Relaxed structures from a DFT study of the etch step (*O)3Si(NH2) + HF(g) + H2O(g) → (*O)3SiF + H2O(g) + NH3(g) (HF replacing NH2, with H2O as the proton's relay) on α-cristobalite SiO2(101) with 4.9 single silanols per nm²

They can include metastable forms, forms that only their symmetry keeps from distorting, and reference structures, such as a clean host or a free molecule. Many lattices were held, and may come from another functional. Learned potentials proposed many of the starting structures, and made any amorphous part.

A slab (1 F, 20 H, 1 N, 64 O and 32 Si atoms), relaxed in r2SCAN+rVV10 with the first 40 atoms held:
118
Lattice="12.8567 0 0 -2.0524 12.6918 0 0 0 25" pbc="T T F"
H 7.08 2.814 6
H 3.353 5.987 6
H -0.375 9.16 6
H 8.755 12.333 6
H 1.73 0.184 6.474
H 10.859 3.357 6.474
H 7.132 6.53 6.474
H 3.405 9.703 6.474
O 5.86 1.102 7.332
O 2.133 4.275 7.332
O 11.262 7.448 7.332
O 7.535 10.621 7.332
Si 6.589 2.542 7.355
Si 2.862 5.715 7.355
Si -0.866 8.888 7.355
Si 8.264 12.061 7.355
Si 2.254 0.295 7.843
O 9.267 0.518 7.774
Si 11.383 3.467 7.843
O 5.539 3.691 7.774
Si 7.656 6.64 7.843
O 1.812 6.864 7.774
Si 3.929 9.813 7.843
O 10.941 10.037 7.774
O 0 2.816 7.898
O 9.129 5.989 7.898
O 5.402 9.162 7.898
O 1.675 12.335 7.898
Si 5.232 0.017 8.345
O 2.383 1.84 8.29
Si 1.505 3.19 8.345
O 11.512 5.013 8.29
Si 10.634 6.363 8.345
O 7.785 8.186 8.29
Si 6.907 9.536 8.345
O 4.058 11.358 8.29
O 7.806 2.577 8.414
O 4.078 5.75 8.414
O 0.351 8.923 8.414
O 9.481 12.096 8.414
Si 9.11 1.722 8.849
Si 10.774 11.236 8.85
O 10.41 2.678 8.865
Si 5.379 4.893 8.854
O 6.681 5.849 8.865
Si 1.65 8.065 8.856
O 2.953 9.022 8.866
O -0.773 12.186 8.868
O 5.24 0.611 9.85
O 1.54 3.832 9.823
O 10.671 7.014 9.818
O 6.921 10.181 9.825
O 10.512 10.654 10.332
O 8.941 1.157 10.354
O 5.196 4.319 10.352
O 1.46 7.491 10.355
O 0.151 2.113 11.229
O 9.221 5.322 11.199
O 5.464 8.512 11.23
Si 4.602 0.389 11.314
Si 0.886 3.557 11.267
Si 9.998 6.742 11.252
Si 6.261 9.921 11.269
O 1.745 11.68 11.365
O -0.165 4.736 11.609
O 8.965 7.934 11.59
O 5.245 11.126 11.634
O 3.62 1.623 11.657
Si 9.452 1.377 11.876
Si 5.691 4.536 11.882
Si 1.93 7.682 11.896
Si 11.045 10.81 11.851
O -0.353 10.135 11.961
O 10.917 0.754 12.119
O 7.163 3.921 12.11
O 3.408 7.076 12.125
O 9.556 2.937 12.271
O 5.808 6.105 12.251
O 2.03 9.24 12.31
O -1.644 12.367 12.253
O 5.78 0.388 12.432
Si 12.476 1.078 12.367
O 2.042 3.599 12.397
Si 8.704 4.306 12.361
O 11.156 6.751 12.381
Si 4.95 7.467 12.367
O 7.425 9.927 12.392
Si 1.134 10.586 12.402
Si -0.388 5.876 12.742
Si 8.738 9.048 12.745
O 8.409 0.585 12.822
Si 3.377 2.77 12.78
O 4.642 3.771 12.843
O 0.891 6.861 12.828
O 10.011 10.043 12.835
Si 5.096 12.28 12.761
O -0.141 1.755 13.831
O 8.927 5.036 13.804
O 5.158 8.154 13.832
O 1.063 11.151 13.91
H 0.766 1.71 14.167
O 3.033 2.106 14.223
H 9.825 4.97 14.163
O -0.75 5.166 14.165
H 6.068 8.143 14.164
O 8.387 8.312 14.156
H -0.363 4.3 14.335
H 8.693 7.402 14.261
H 4.784 10.551 14.313
N 4.915 11.562 14.335
H 1.692 11.784 14.289
H 3.669 1.479 14.602
F 6.709 2.038 15.045
H 5.697 11.763 14.95
H 3.616 12.292 14.997
H 5.954 1.501 15.219
O 4.873 0.177 15.317
H 2.636 12.612 16.228

A slab (1 F, 20 H, 1 N, 64 O and 32 Si atoms), relaxed in r2SCAN+rVV10 with the first 40 atoms held:
118
Lattice="12.8567 0 0 -2.0524 12.6918 0 0 0 25" pbc="T T F"
H 7.08 2.814 6
H 3.353 5.987 6
H -0.375 9.16 6
H 8.755 12.333 6
H 1.73 0.184 6.474
H 10.859 3.357 6.474
H 7.132 6.53 6.474
H 3.405 9.703 6.474
O 5.86 1.102 7.332
O 2.133 4.275 7.332
O 11.262 7.448 7.332
O 7.535 10.621 7.332
Si 6.589 2.542 7.355
Si 2.862 5.715 7.355
Si -0.866 8.888 7.355
Si 8.264 12.061 7.355
Si 2.254 0.295 7.843
O 9.267 0.518 7.774
Si 11.383 3.467 7.843
O 5.539 3.691 7.774
Si 7.656 6.64 7.843
O 1.812 6.864 7.774
Si 3.929 9.813 7.843
O 10.941 10.037 7.774
O 0 2.816 7.898
O 9.129 5.989 7.898
O 5.402 9.162 7.898
O 1.675 12.335 7.898
Si 5.232 0.017 8.345
O 2.383 1.84 8.29
Si 1.505 3.19 8.345
O 11.512 5.013 8.29
Si 10.634 6.363 8.345
O 7.785 8.186 8.29
Si 6.907 9.536 8.345
O 4.058 11.358 8.29
O 7.806 2.577 8.414
O 4.078 5.75 8.414
O 0.351 8.923 8.414
O 9.481 12.096 8.414
Si 9.11 1.722 8.85
O 10.41 2.678 8.867
Si 5.378 4.893 8.857
O 6.681 5.849 8.864
Si 1.65 8.065 8.856
O 2.954 9.022 8.865
Si 10.775 11.235 8.85
O -0.773 12.186 8.868
O 5.231 0.626 9.839
O 1.544 3.833 9.823
O 10.669 7.009 9.82
O 6.918 10.188 9.825
O 10.515 10.649 10.33
O 8.947 1.152 10.357
O 5.196 4.329 10.36
O 1.462 7.487 10.352
O 0.169 2.116 11.237
O 9.231 5.309 11.207
O 5.482 8.493 11.217
Si 4.578 0.407 11.297
Si 0.901 3.563 11.274
Si 10.003 6.732 11.257
Si 6.272 9.902 11.268
O 1.752 11.685 11.363
O 3.603 1.638 11.643
O -0.155 4.741 11.611
O 8.966 7.923 11.599
O 5.238 11.09 11.665
Si 11.064 10.803 11.846
Si 9.478 1.365 11.875
Si 5.686 4.53 11.895
Si 1.934 7.689 11.891
O -0.336 10.129 11.951
O 10.944 0.756 12.121
O 7.163 3.919 12.112
O 3.413 7.078 12.12
O -1.625 12.36 12.243
O 9.546 2.919 12.285
O 5.805 6.098 12.283
O 2.049 9.246 12.292
O 5.797 0.431 12.377
Si 12.506 1.075 12.373
O 2.052 3.615 12.406
Si 8.704 4.296 12.368
O 11.161 6.748 12.386
Si 4.953 7.464 12.364
O 7.434 9.923 12.392
Si 1.146 10.591 12.415
Si -0.378 5.88 12.745
Si 8.751 9.045 12.747
Si 5.086 12.319 12.695
O 8.453 0.523 12.817
Si 3.372 2.758 12.804
O 0.896 6.872 12.828
O 10.024 10.038 12.829
O 4.645 3.756 12.852
O -0.104 1.735 13.84
O 8.929 5.021 13.812
O 5.166 8.196 13.813
O 1.102 11.139 13.913
H 0.809 1.696 14.168
O 3.031 2.067 14.22
H 9.825 4.949 14.174
O -0.737 5.175 14.17
H 6.066 8.132 14.166
O 8.391 8.324 14.163
H 8.721 7.425 14.293
H 4.742 10.532 14.259
N 4.798 11.555 14.312
H 1.697 11.821 14.329
H -0.312 4.332 14.367
H 3.657 1.388 14.588
H 3.863 11.975 14.728
F 6.735 1.539 14.97
H 5.534 11.811 14.97
O 4.72 0.164 15.141
H 5.849 1.113 15.099
H 4.48 0.02 16.063

A slab (1 F, 20 H, 1 N, 64 O and 32 Si atoms), relaxed in r2SCAN+rVV10 with the first 40 atoms held:
118
Lattice="12.8567 0 0 -2.0524 12.6918 0 0 0 25" pbc="T T F"
H 7.08 2.814 6
H 3.353 5.987 6
H -0.375 9.16 6
H 8.755 12.333 6
H 1.73 0.184 6.474
H 10.859 3.357 6.474
H 7.132 6.53 6.474
H 3.405 9.703 6.474
O 5.86 1.102 7.332
O 2.133 4.275 7.332
O 11.262 7.448 7.332
O 7.535 10.621 7.332
Si 6.589 2.542 7.355
Si 2.862 5.715 7.355
Si -0.866 8.888 7.355
Si 8.264 12.061 7.355
Si 2.254 0.295 7.843
O 9.267 0.518 7.774
Si 11.383 3.467 7.843
O 5.539 3.691 7.774
Si 7.656 6.64 7.843
O 1.812 6.864 7.774
Si 3.929 9.813 7.843
O 10.941 10.037 7.774
O 0 2.816 7.898
O 9.129 5.989 7.898
O 5.402 9.162 7.898
O 1.675 12.335 7.898
Si 5.232 0.017 8.345
O 2.383 1.84 8.29
Si 1.505 3.19 8.345
O 11.512 5.013 8.29
Si 10.634 6.363 8.345
O 7.785 8.186 8.29
Si 6.907 9.536 8.345
O 4.058 11.358 8.29
O 7.806 2.577 8.414
O 4.078 5.75 8.414
O 0.351 8.923 8.414
O 9.481 12.096 8.414
Si 9.11 1.722 8.85
O 10.41 2.678 8.867
Si 5.378 4.893 8.857
O 6.681 5.849 8.864
Si 1.65 8.064 8.856
O 2.954 9.022 8.865
Si 10.775 11.235 8.85
O -0.773 12.186 8.868
O 5.232 0.625 9.84
O 1.544 3.833 9.823
O 10.667 7.01 9.82
O 6.917 10.188 9.825
O 10.515 10.649 10.33
O 8.946 1.151 10.356
O 5.198 4.33 10.361
O 1.461 7.487 10.352
O 0.165 2.119 11.235
O 9.231 5.31 11.208
O 5.483 8.492 11.217
Si 4.578 0.408 11.297
Si 0.899 3.564 11.274
Si 10.002 6.734 11.257
Si 6.272 9.902 11.268
O 1.753 11.687 11.365
O 3.603 1.639 11.64
O -0.155 4.744 11.61
O 8.964 7.924 11.6
O 5.237 11.089 11.664
Si 11.063 10.805 11.846
Si 9.476 1.364 11.874
Si 5.686 4.53 11.897
Si 1.933 7.69 11.891
O -0.337 10.131 11.952
O 10.941 0.755 12.121
O 7.163 3.921 12.116
O 3.412 7.08 12.12
O -1.626 12.362 12.241
O 9.545 2.919 12.283
O 5.803 6.098 12.286
O 2.048 9.247 12.292
O 5.797 0.433 12.379
Si 12.504 1.077 12.373
O 2.05 3.613 12.406
Si 8.705 4.297 12.37
O 11.16 6.751 12.384
Si 4.952 7.465 12.365
O 7.433 9.925 12.393
Si 1.145 10.592 12.416
Si -0.379 5.882 12.745
Si 8.75 9.047 12.748
Si 5.085 12.317 12.694
O 8.449 0.525 12.817
Si 3.37 2.758 12.803
O 0.895 6.873 12.829
O 10.023 10.04 12.829
O 4.645 3.755 12.852
O -0.106 1.737 13.839
O 8.933 5.02 13.813
O 5.163 8.2 13.813
O 1.103 11.139 13.914
H 0.807 1.698 14.167
O 3.031 2.065 14.218
H 9.831 4.951 14.172
O -0.742 5.177 14.168
H 6.063 8.138 14.167
O 8.389 8.328 14.165
H 8.723 7.432 14.299
H 4.744 10.532 14.262
N 4.795 11.555 14.312
H 1.697 11.825 14.328
H -0.317 4.335 14.369
H 3.658 1.386 14.589
H 3.857 11.971 14.722
H 5.523 11.82 14.975
O 4.712 0.163 15.143
H 5.858 1.099 15.147
F 6.754 1.512 15.058
H 4.462 0.003 16.06

A slab (1 F, 20 H, 1 N, 64 O and 32 Si atoms), relaxed in r2SCAN+rVV10 with the first 40 atoms held:
118
Lattice="12.8567 0 0 -2.0524 12.6918 0 0 0 25" pbc="T T F"
H 7.08 2.814 6
H 3.353 5.987 6
H -0.375 9.16 6
H 8.755 12.333 6
H 1.73 0.184 6.474
H 10.859 3.357 6.474
H 7.132 6.53 6.474
H 3.405 9.703 6.474
O 5.86 1.102 7.332
O 2.133 4.275 7.332
O 11.262 7.448 7.332
O 7.535 10.621 7.332
Si 6.589 2.542 7.355
Si 2.862 5.715 7.355
Si -0.866 8.888 7.355
Si 8.264 12.061 7.355
Si 2.254 0.295 7.843
O 9.267 0.518 7.774
Si 11.383 3.467 7.843
O 5.539 3.691 7.774
Si 7.656 6.64 7.843
O 1.812 6.864 7.774
Si 3.929 9.813 7.843
O 10.941 10.037 7.774
O 0 2.816 7.898
O 9.129 5.989 7.898
O 5.402 9.162 7.898
O 1.675 12.335 7.898
Si 5.232 0.017 8.345
O 2.383 1.84 8.29
Si 1.505 3.19 8.345
O 11.512 5.013 8.29
Si 10.634 6.363 8.345
O 7.785 8.186 8.29
Si 6.907 9.536 8.345
O 4.058 11.358 8.29
O 7.806 2.577 8.414
O 4.078 5.75 8.414
O 0.351 8.923 8.414
O 9.481 12.096 8.414
Si 5.379 4.891 8.848
Si 1.651 8.063 8.848
Si 9.109 1.719 8.852
O 10.409 2.679 8.864
O 6.679 5.85 8.866
O 2.95 9.023 8.867
Si 10.78 11.239 8.853
O -0.773 12.192 8.866
O 5.225 0.615 9.849
O 1.535 3.872 9.8
O 10.667 7.003 9.824
O 6.878 10.209 9.819
O 8.941 1.138 10.343
O 5.199 4.286 10.337
O 1.466 7.446 10.331
O 10.584 10.665 10.352
O 0.212 2.122 11.213
Si 0.892 3.592 11.243
O 9.245 5.298 11.224
O 5.406 8.596 11.238
Si 4.586 0.411 11.315
Si 9.999 6.732 11.262
Si 6.209 10.021 11.28
O 1.657 11.732 11.349
O -0.189 4.743 11.591
O 8.965 7.926 11.595
O 3.621 1.669 11.652
O 5.24 11.213 11.736
Si 9.462 1.303 11.869
Si 5.704 4.534 11.855
Si 1.946 7.652 11.862
Si 11.066 10.833 11.89
O 10.969 0.757 12.064
O 7.165 3.911 12.119
O 5.844 6.121 12.138
O 3.424 7.055 12.127
O -0.338 10.168 12.127
O 2.062 9.226 12.205
O 9.531 2.872 12.275
O 2.066 3.697 12.343
Si 4.971 7.464 12.31
O -1.611 12.389 12.298
Si 12.506 1.108 12.354
Si 8.719 4.259 12.364
O 11.158 6.761 12.394
O 7.408 9.931 12.376
Si 1.201 10.577 12.389
O 5.719 0.366 12.455
Si -0.386 5.878 12.735
Si 8.719 9.064 12.723
O 8.511 0.427 12.807
Si 3.366 2.829 12.762
O 4.655 3.808 12.85
O 0.897 6.864 12.813
O 9.995 10.057 12.827
Si 5.031 12.342 13.005
O -0.129 1.823 13.806
O 8.939 4.964 13.822
O 5.241 8.066 13.814
H 4.86 9.916 13.88
O 1.553 10.999 13.925
H 0.793 1.851 14.112
H 6.17 8.024 14.097
O 8.355 8.332 14.141
H 3.517 10.833 14.148
N 4.551 10.864 14.138
O 2.929 2.206 14.191
H 9.847 4.926 14.159
O -0.722 5.154 14.157
H -0.381 4.259 14.277
H 8.742 7.459 14.287
H 1.459 11.887 14.294
F 6.923 0.472 14.523
H 3.562 1.652 14.705
H 4.836 11.037 15.098
H 5.447 0.606 15.153
O 4.515 0.525 15.475
H 4.541 0.633 16.43

A slab (1 F, 20 H, 1 N, 64 O and 32 Si atoms), relaxed in r2SCAN+rVV10 with the first 40 atoms held:
118
Lattice="12.8567 0 0 -2.0524 12.6918 0 0 0 25" pbc="T T F"
H 7.08 2.814 6
H 3.353 5.987 6
H -0.375 9.16 6
H 8.755 12.333 6
H 1.73 0.184 6.474
H 10.859 3.357 6.474
H 7.132 6.53 6.474
H 3.405 9.703 6.474
O 5.86 1.102 7.332
O 2.133 4.275 7.332
O 11.262 7.448 7.332
O 7.535 10.621 7.332
Si 6.589 2.542 7.355
Si 2.862 5.715 7.355
Si -0.866 8.888 7.355
Si 8.264 12.061 7.355
Si 2.254 0.295 7.843
O 9.267 0.518 7.774
Si 11.383 3.467 7.843
O 5.539 3.691 7.774
Si 7.656 6.64 7.843
O 1.812 6.864 7.774
Si 3.929 9.813 7.843
O 10.941 10.037 7.774
O 0 2.816 7.898
O 9.129 5.989 7.898
O 5.402 9.162 7.898
O 1.675 12.335 7.898
Si 5.232 0.017 8.345
O 2.383 1.84 8.29
Si 1.505 3.19 8.345
O 11.512 5.013 8.29
Si 10.634 6.363 8.345
O 7.785 8.186 8.29
Si 6.907 9.536 8.345
O 4.058 11.358 8.29
O 7.806 2.577 8.414
O 4.078 5.75 8.414
O 0.351 8.923 8.414
O 9.481 12.096 8.414
Si 9.11 1.72 8.849
Si 5.379 4.889 8.849
Si 10.772 11.239 8.846
O 10.408 2.681 8.862
O 6.678 5.85 8.867
Si 1.653 8.067 8.855
O 2.953 9.024 8.867
O -0.771 12.183 8.87
O 5.265 0.616 9.846
O 1.536 3.835 9.821
O 10.676 7.006 9.822
O 6.898 10.175 9.832
O 8.947 1.132 10.335
O 5.193 4.276 10.333
O 10.486 10.673 10.332
O 1.488 7.506 10.366
O 0.147 2.108 11.227
O 9.223 5.307 11.198
Si 4.605 0.406 11.301
Si 0.883 3.553 11.263
Si 9.996 6.727 11.252
O 5.412 8.611 11.32
Si 6.257 10.01 11.305
O 1.711 11.701 11.289
O 3.604 1.644 11.592
O -0.162 4.739 11.605
O 8.966 7.922 11.587
O 5.336 11.251 11.717
Si 11.02 10.819 11.847
Si 9.423 1.32 11.871
Si 5.686 4.515 11.856
Si 1.931 7.697 11.912
O -0.371 10.149 11.926
O 10.912 0.728 12.107
O 7.156 3.911 12.119
O 5.8 6.101 12.145
O 9.548 2.898 12.237
O 3.412 7.131 12.21
Si 8.711 4.268 12.345
O 2.007 9.272 12.325
Si 1.108 10.624 12.337
O -1.643 12.367 12.285
Si 12.456 1.081 12.366
O 2.04 3.598 12.389
O 11.149 6.74 12.389
Si 4.981 7.466 12.385
O 7.446 9.925 12.406
O 5.707 0.398 12.477
Si -0.388 5.873 12.742
Si 8.743 9.035 12.743
O 8.394 0.549 12.804
Si 3.373 2.754 12.758
O 4.64 3.764 12.839
O 0.879 6.879 12.829
O 10.025 10.021 12.84
Si 4.994 12.304 12.999
H 3.653 10.165 13.145
O -0.162 1.774 13.825
O 8.937 4.977 13.801
N 4.159 10.732 13.827
O 5.287 8.005 13.898
O 1.216 11.207 13.854
H 0.915 12.107 14.026
H 0.754 1.773 14.144
H 9.841 4.923 14.145
O 8.392 8.281 14.15
O 3.023 2.032 14.163
O -0.728 5.155 14.166
H 6.222 7.982 14.157
H -0.372 4.269 14.304
H 8.758 7.395 14.269
H 4.827 10.085 14.251
H 3.484 11 14.542
F 7.033 0.095 14.613
H 3.741 1.705 14.767
H 5.671 0.776 15.358
O 4.812 0.994 15.771
H 5.02 1.497 16.563

A slab (1 F, 20 H, 1 N, 64 O and 32 Si atoms), relaxed in r2SCAN+rVV10 with the first 40 atoms held:
118
Lattice="12.8567 0 0 -2.0524 12.6918 0 0 0 25" pbc="T T F"
H 7.08 2.814 6
H 3.353 5.987 6
H -0.375 9.16 6
H 8.755 12.333 6
H 1.73 0.184 6.474
H 10.859 3.357 6.474
H 7.132 6.53 6.474
H 3.405 9.703 6.474
O 5.86 1.102 7.332
O 2.133 4.275 7.332
O 11.262 7.448 7.332
O 7.535 10.621 7.332
Si 6.589 2.542 7.355
Si 2.862 5.715 7.355
Si -0.866 8.888 7.355
Si 8.264 12.061 7.355
Si 2.254 0.295 7.843
O 9.267 0.518 7.774
Si 11.383 3.467 7.843
O 5.539 3.691 7.774
Si 7.656 6.64 7.843
O 1.812 6.864 7.774
Si 3.929 9.813 7.843
O 10.941 10.037 7.774
O 0 2.816 7.898
O 9.129 5.989 7.898
O 5.402 9.162 7.898
O 1.675 12.335 7.898
Si 5.232 0.017 8.345
O 2.383 1.84 8.29
Si 1.505 3.19 8.345
O 11.512 5.013 8.29
Si 10.634 6.363 8.345
O 7.785 8.186 8.29
Si 6.907 9.536 8.345
O 4.058 11.358 8.29
O 7.806 2.577 8.414
O 4.078 5.75 8.414
O 0.351 8.923 8.414
O 9.481 12.096 8.414
Si 9.11 1.722 8.846
Si 10.775 11.238 8.849
O 10.409 2.68 8.865
Si 5.378 4.89 8.855
O 6.68 5.848 8.865
Si 1.651 8.067 8.859
O 2.955 9.021 8.866
O -0.772 12.187 8.868
O 5.273 0.63 9.836
O 1.534 3.827 9.826
O 10.665 7.012 9.819
O 6.902 10.166 9.834
O 8.946 1.145 10.346
O 5.194 4.295 10.346
O 10.513 10.672 10.337
O 1.455 7.525 10.371
O 0.105 2.13 11.229
O 9.17 5.359 11.205
Si 4.587 0.403 11.274
Si 0.876 3.557 11.269
Si 9.979 6.762 11.251
O 5.465 8.526 11.306
Si 6.262 9.933 11.295
O 1.743 11.681 11.274
O 3.577 1.624 11.567
O -0.155 4.755 11.608
O 8.97 7.973 11.587
O 5.264 11.159 11.648
Si 9.439 1.394 11.868
Si 5.664 4.51 11.884
Si 1.916 7.707 11.918
Si 11.044 10.839 11.855
O -0.346 10.184 11.969
O 10.891 0.756 12.15
O 7.143 3.907 12.138
O 3.387 7.092 12.144
O 9.56 2.963 12.223
O 5.766 6.079 12.239
O -1.649 12.396 12.269
O 5.74 0.417 12.418
Si 12.45 1.099 12.379
O 2.026 3.561 12.404
Si 8.686 4.316 12.353
O 11.133 6.746 12.384
Si 4.935 7.455 12.414
O 2.009 9.263 12.361
O 7.441 9.963 12.4
Si 1.154 10.63 12.367
Si -0.4 5.886 12.743
Si 5.063 12.331 12.735
O 8.355 0.66 12.817
Si 3.359 2.707 12.765
O 4.63 3.712 12.841
O 0.864 6.888 12.838
Si 8.746 9.077 12.754
O 10.024 10.066 12.844
O -0.16 1.781 13.839
O 8.916 4.998 13.818
O 1.242 11.3 13.848
O 5.122 8.053 13.906
H 1.053 12.247 13.928
O 3.066 1.917 14.14
H 9.829 4.972 14.142
H 0.749 1.744 14.174
O -0.768 5.168 14.161
H 6.027 8.204 14.21
O 8.409 8.337 14.162
F 4.93 11.695 14.176
H -0.372 4.306 14.335
H 8.706 7.424 14.268
H 3.809 1.809 14.832
H 5.782 1.874 15.56
H 2.438 11.174 15.622
O 4.921 1.566 15.86
H 5.019 0.579 16.075
H 3.92 11.238 16.289
N 2.98 11.61 16.366
H 2.597 11.297 17.251

A slab (1 F, 20 H, 1 N, 64 O and 32 Si atoms), relaxed in r2SCAN+rVV10 with the first 40 atoms held:
118
Lattice="12.8567 0 0 -2.0524 12.6918 0 0 0 25" pbc="T T F"
H 7.08 2.814 6
H 3.353 5.987 6
H -0.375 9.16 6
H 8.755 12.333 6
H 1.73 0.184 6.474
H 10.859 3.357 6.474
H 7.132 6.53 6.474
H 3.405 9.703 6.474
O 5.86 1.102 7.332
O 2.133 4.275 7.332
O 11.262 7.448 7.332
O 7.535 10.621 7.332
Si 6.589 2.542 7.355
Si 2.862 5.715 7.355
Si -0.866 8.888 7.355
Si 8.264 12.061 7.355
Si 2.254 0.295 7.843
O 9.267 0.518 7.774
Si 11.383 3.467 7.843
O 5.539 3.691 7.774
Si 7.656 6.64 7.843
O 1.812 6.864 7.774
Si 3.929 9.813 7.843
O 10.941 10.037 7.774
O 0 2.816 7.898
O 9.129 5.989 7.898
O 5.402 9.162 7.898
O 1.675 12.335 7.898
Si 5.232 0.017 8.345
O 2.383 1.84 8.29
Si 1.505 3.19 8.345
O 11.512 5.013 8.29
Si 10.634 6.363 8.345
O 7.785 8.186 8.29
Si 6.907 9.536 8.345
O 4.058 11.358 8.29
O 7.806 2.577 8.414
O 4.078 5.75 8.414
O 0.351 8.923 8.414
O 9.481 12.096 8.414
Si 9.109 1.722 8.849
Si 10.773 11.238 8.847
O 10.409 2.679 8.865
Si 5.377 4.89 8.858
O 6.681 5.846 8.866
Si 1.65 8.068 8.861
O 2.956 9.02 8.865
O -0.772 12.184 8.869
O 5.276 0.612 9.847
O 1.53 3.829 9.823
O 10.667 7.012 9.819
O 6.928 10.17 9.826
O 8.941 1.152 10.35
O 10.492 10.674 10.334
O 5.185 4.312 10.356
O 1.456 7.544 10.38
O 0.114 2.112 11.221
O 9.194 5.334 11.195
O 5.475 8.499 11.246
Si 4.611 0.361 11.293
Si 0.878 3.544 11.265
Si 9.987 6.745 11.251
Si 6.259 9.918 11.267
O 1.732 11.654 11.262
O 3.605 1.584 11.606
O -0.158 4.734 11.615
O 8.964 7.946 11.59
O 5.246 11.131 11.599
Si 9.423 1.381 11.879
Si 5.66 4.51 11.896
Si 1.907 7.712 11.931
O -0.372 10.163 11.946
Si 11.02 10.828 11.852
O 10.886 0.752 12.147
O 7.144 3.918 12.127
O 3.39 7.122 12.153
O 9.542 2.945 12.257
O 5.753 6.076 12.277
O -1.662 12.381 12.28
Si 12.444 1.093 12.376
O 2.042 3.55 12.381
Si 8.688 4.312 12.356
O 11.143 6.74 12.381
Si 4.943 7.468 12.389
O 1.982 9.262 12.41
O 7.422 9.938 12.392
Si 1.119 10.623 12.356
O 5.744 0.322 12.452
Si -0.399 5.869 12.749
Si 8.729 9.055 12.748
O 8.35 0.622 12.817
Si 3.366 2.695 12.77
O 0.871 6.866 12.841
O 10.003 10.049 12.841
Si 5.085 12.244 12.773
O 4.632 3.701 12.851
O -0.164 1.785 13.831
O 8.914 5.029 13.804
O 5.171 8.15 13.85
O 1.154 11.339 13.826
H 0.892 12.273 13.848
O 3.004 1.914 14.138
H 0.748 1.77 14.159
H 9.816 4.974 14.156
O -0.769 5.156 14.166
H 6.08 8.135 14.183
O 8.373 8.319 14.156
H -0.397 4.282 14.334
H 8.699 7.418 14.281
H 4.9 10.47 14.277
N 5.037 11.479 14.313
H 3.604 1.881 14.936
H 5.855 11.659 14.884
H 3.697 11.842 15.4
H 2.19 11.523 15.468
O 2.896 11.942 15.988
H 4.685 0.593 16.125
F 4.48 1.596 16.165

A slab (1 F, 20 H, 1 N, 64 O and 32 Si atoms), relaxed in r2SCAN+rVV10 with the first 40 atoms held:
118
Lattice="12.8567 0 0 -2.0524 12.6918 0 0 0 25" pbc="T T F"
H 7.08 2.814 6
H 3.353 5.987 6
H -0.375 9.16 6
H 8.755 12.333 6
H 1.73 0.184 6.474
H 10.859 3.357 6.474
H 7.132 6.53 6.474
H 3.405 9.703 6.474
O 5.86 1.102 7.332
O 2.133 4.275 7.332
O 11.262 7.448 7.332
O 7.535 10.621 7.332
Si 6.589 2.542 7.355
Si 2.862 5.715 7.355
Si -0.866 8.888 7.355
Si 8.264 12.061 7.355
Si 2.254 0.295 7.843
O 9.267 0.518 7.774
Si 11.383 3.467 7.843
O 5.539 3.691 7.774
Si 7.656 6.64 7.843
O 1.812 6.864 7.774
Si 3.929 9.813 7.843
O 10.941 10.037 7.774
O 0 2.816 7.898
O 9.129 5.989 7.898
O 5.402 9.162 7.898
O 1.675 12.335 7.898
Si 5.232 0.017 8.345
O 2.383 1.84 8.29
Si 1.505 3.19 8.345
O 11.512 5.013 8.29
Si 10.634 6.363 8.345
O 7.785 8.186 8.29
Si 6.907 9.536 8.345
O 4.058 11.358 8.29
O 7.806 2.577 8.414
O 4.078 5.75 8.414
O 0.351 8.923 8.414
O 9.481 12.096 8.414
Si 9.105 1.72 8.848
Si 5.376 4.892 8.845
O 10.409 2.674 8.867
O 6.682 5.844 8.867
Si 1.653 8.067 8.855
O 2.954 9.024 8.865
Si 10.777 11.238 8.851
O -0.773 12.189 8.867
O 5.283 0.651 9.822
O 1.53 3.798 9.847
O 10.677 6.987 9.831
O 6.913 10.184 9.828
O 8.902 1.139 10.341
O 5.15 4.298 10.326
O 10.548 10.664 10.343
O 1.483 7.507 10.36
O 1.754 11.677 11.227
Si 4.603 0.393 11.254
O 0.105 2.129 11.285
Si 0.896 3.544 11.311
O 9.265 5.314 11.279
Si 10.05 6.728 11.291
O 5.549 8.48 11.264
Si 6.296 9.913 11.292
O 3.595 1.607 11.575
O 9.021 7.929 11.624
O -0.099 4.762 11.675
O 5.259 11.091 11.694
Si 5.704 4.479 11.834
Si 9.43 1.332 11.858
Si 1.993 7.704 11.888
Si 11.084 10.833 11.861
O 10.883 0.663 12.046
O 7.168 3.814 11.965
O -0.301 10.188 11.996
O 3.465 7.078 12.098
O 5.849 6.038 12.222
O 9.56 2.888 12.266
Si 8.681 4.245 12.343
O 2.1 9.268 12.294
Si 1.218 10.617 12.338
O -1.63 12.39 12.279
O 5.76 0.396 12.386
Si 12.41 1.063 12.379
O 11.213 6.739 12.41
Si 5.016 7.416 12.374
O 7.485 9.944 12.389
O 2.049 3.499 12.453
O 8.385 0.569 12.832
Si 3.419 2.7 12.764
O 4.68 3.711 12.821
Si -0.301 5.915 12.807
O 0.96 6.921 12.845
Si 8.789 9.061 12.758
O 10.069 10.047 12.847
Si 5.053 12.281 12.775
O 8.801 4.939 13.81
O 1.41 11.258 13.823
O 12.473 1.691 13.874
O 5.214 8.039 13.861
H 1.057 12.143 13.977
O 3.251 1.929 14.184
H 0.465 1.998 14.21
H 6.127 8.095 14.177
O 8.428 8.353 14.181
O -0.439 5.289 14.292
H 8.818 7.486 14.345
N 4.773 11.765 14.399
H 8.298 4.466 14.496
H 11.644 4.743 14.46
H 4.027 11.078 14.484
H 4.081 1.754 14.67
H 5.589 11.409 14.886
H 6.141 0.488 15.11
H 6.62 2.58 15.33
F 7.17 3.38 15.357
O 5.707 1.336 15.463
H 5.581 1.191 16.408
